Relaxed structures: CaSnO3/La0.5Y0.5LuO3 on PrScO3(001)

Each layer is strained to the substrate's lattice, and an alloy is one ordered cell. In a superlattice, the layers' middles were held while the interfaces relaxed.

Bulk CaSnO3, strained in its (001) plane, started from a⁻a⁻c⁻ tilts (CaSnO3), relaxed in r2SCAN:
{"group": "Imma", "cell": {"a": 5.708, "b": 7.836, "c": 5.708}, "sites": [["Ca", "4e", 0, 0.25, 0.5216], ["O", "4e", 0, 0.25, 0.1105], ["O", "8g", 0.25, 0.0606, 0.75], ["Sn", "4a", 0, 0, 0]]}

A superlattice of the two layers (11 Ca, 7 La, 13 Lu, 72 O, 11 Sn and 6 Y atoms), relaxed in r2SCAN:
120
Lattice="5.708 0 0 0 5.708 0 0 0 49.0019" pbc="T T T"
O 3.925 0.883 0.301
O 4.751 3.826 0.289
O 0.613 0.204 1.911
Ca 0.007 2.562 1.982
O 2.28 3.093 1.995
Ca 2.911 5.42 2.034
O 4.044 1.175 3.471
O 4.576 4.023 3.474
Sn 2.868 2.857 3.905
Sn 0.022 5.704 3.888
O 1.167 1.685 4.312
O 1.72 4.562 4.335
O 3.459 2.627 5.849
Ca 0.07 3.13 5.845
O 5.118 5.482 5.844
Ca 2.801 0.275 5.865
O 1.155 1.69 7.382
O 1.699 4.544 7.382
Sn 0 0 7.796
Sn 2.854 2.854 7.796
O 4.009 1.164 8.211
O 4.553 4.018 8.211
O 0.595 0.226 9.745
Ca 5.646 2.581 9.745
O 2.259 3.08 9.745
Ca 2.916 5.435 9.745
O 4.009 1.164 11.28
O 4.553 4.018 11.28
Sn 0 0 11.694
Sn 2.854 2.854 11.694
O 1.155 1.69 12.109
O 1.699 4.544 12.109
Ca 2.792 0.273 13.643
O 3.449 2.628 13.643
Ca 0.062 3.127 13.643
O 5.113 5.482 13.643
O 1.155 1.687 15.178
O 1.707 4.545 15.18
Sn 2.857 2.848 15.588
Sn 0.002 5.701 15.589
O 4.01 1.156 15.998
O 4.562 4.004 15.984
O 0.594 0.216 17.537
Ca 5.656 2.57 17.522
O 2.256 3.07 17.534
Ca 2.912 5.426 17.508
O 4.528 4.027 18.999
O 4.001 1.147 19.06
Sn 2.874 2.853 19.478
Sn 5.683 5.682 19.481
O 1.165 1.666 19.888
O 1.677 4.516 19.892
O 3.459 2.697 21.425
O 5.171 5.443 21.442
La 2.779 0.282 21.528
Ca 0.044 3.072 21.468
O 1.145 1.748 22.918
O 1.93 4.757 23.221
Lu 0.053 0.004 23.616
Lu 2.806 2.867 23.623
O 4.034 1.175 24.122
O 4.653 3.942 24.19
O 0.668 0.411 25.709
Y 5.545 2.572 25.69
O 2.019 3.113 25.705
La 2.946 5.449 25.653
O 4.589 3.981 27.126
O 4.001 1.173 27.183
Lu 5.705 0.015 27.808
Lu 2.85 2.869 27.807
O 1.713 4.58 28.41
O 1.1 1.769 28.477
La 2.77 0.286 29.927
O 3.684 2.601 29.923
Y 0.142 3.153 29.928
O 5.043 5.319 29.926
O 1.091 1.768 31.383
O 1.736 4.584 31.458
Lu 0 0 32.04
Lu 2.854 2.854 32.04
O 3.972 1.124 32.622
O 4.617 3.94 32.698
O 0.655 0.396 34.16
Y 5.572 2.565 34.16
O 2.029 3.11 34.16
La 2.931 5.429 34.16
O 4.617 3.94 35.623
O 3.972 1.124 35.698
Lu 0 0 36.281
Lu 2.854 2.854 36.281
O 1.091 1.768 36.938
O 1.736 4.584 36.863
La 2.777 0.279 38.401
O 3.679 2.598 38.401
Y 0.136 3.143 38.401
O 5.053 5.312 38.401
O 1.092 1.762 39.854
O 1.723 4.577 39.93
Lu 5.707 0.002 40.524
Lu 2.841 2.852 40.525
O 3.993 1.149 41.127
O 4.589 3.963 41.197
O 0.67 0.402 42.64
Y 5.53 2.558 42.639
O 2.01 3.092 42.637
La 2.941 5.422 42.665
O 4.036 1.171 44.145
O 4.626 3.948 44.135
Lu 2.816 2.838 44.735
Lu 0.034 5.705 44.736
O 1.892 4.718 45.165
O 1.076 1.793 45.508
O 3.602 2.574 46.848
La 2.778 0.229 46.884
O 5.131 5.318 46.89
Y 0.036 3.067 47.006
O 1.051 1.595 48.444
O 1.604 4.454 48.368
Sn 5.677 5.615 48.944
Lu 2.895 2.778 48.969
